Relaxed crystal structures

BaCl2 (Fm-3m), relaxed in r2SCAN+rVV10:
{"group": "Fm-3m", "cell": {"a": 7.29}, "sites": [["Ba", "4a", 0, 0, 0], ["Cl", "8c", 0.25, 0.25, 0.25]]}

PbF2 (Fm-3m), relaxed in r2SCAN+rVV10:
{"group": "Fm-3m", "cell": {"a": 5.892}, "sites": [["Pb", "4a", 0, 0, 0], ["F", "8c", 0.25, 0.25, 0.25]]}

SrCl2 (Fm-3m), relaxed in r2SCAN+rVV10:
{"group": "Fm-3m", "cell": {"a": 6.95}, "sites": [["Sr", "4a", 0, 0, 0], ["Cl", "8c", 0.25, 0.25, 0.25]]}

BaI2 (Fm-3m), relaxed in r2SCAN+rVV10:
{"group": "Fm-3m", "cell": {"a": 8.246}, "sites": [["Ba", "4a", 0, 0, 0], ["I", "8c", 0.25, 0.25, 0.25]]}

SrBr2 (Fm-3m), relaxed in r2SCAN+rVV10:
{"group": "Fm-3m", "cell": {"a": 7.352}, "sites": [["Sr", "4a", 0, 0, 0], ["Br", "8c", 0.25, 0.25, 0.25]]}

PbCl2 (Fm-3m), relaxed in r2SCAN+rVV10:
{"group": "Fm-3m", "cell": {"a": 6.961}, "sites": [["Pb", "4a", 0, 0, 0], ["Cl", "8c", 0.25, 0.25, 0.25]]}

RaI2 (Fm-3m), relaxed in r2SCAN+rVV10:
{"group": "Fm-3m", "cell": {"a": 8.417}, "sites": [["Ra", "4a", 0, 0, 0], ["I", "8c", 0.25, 0.25, 0.25]]}

HgF2 (Fm-3m), relaxed in r2SCAN+rVV10:
{"group": "Fm-3m", "cell": {"a": 5.521}, "sites": [["Hg", "4a", 0, 0, 0], ["F", "8c", 0.25, 0.25, 0.25]]}

YbCl2 (Fm-3m), relaxed in r2SCAN+rVV10:
{"group": "Fm-3m", "cell": {"a": 6.647}, "sites": [["Yb", "4a", 0, 0, 0], ["Cl", "8c", 0.25, 0.25, 0.25]]}
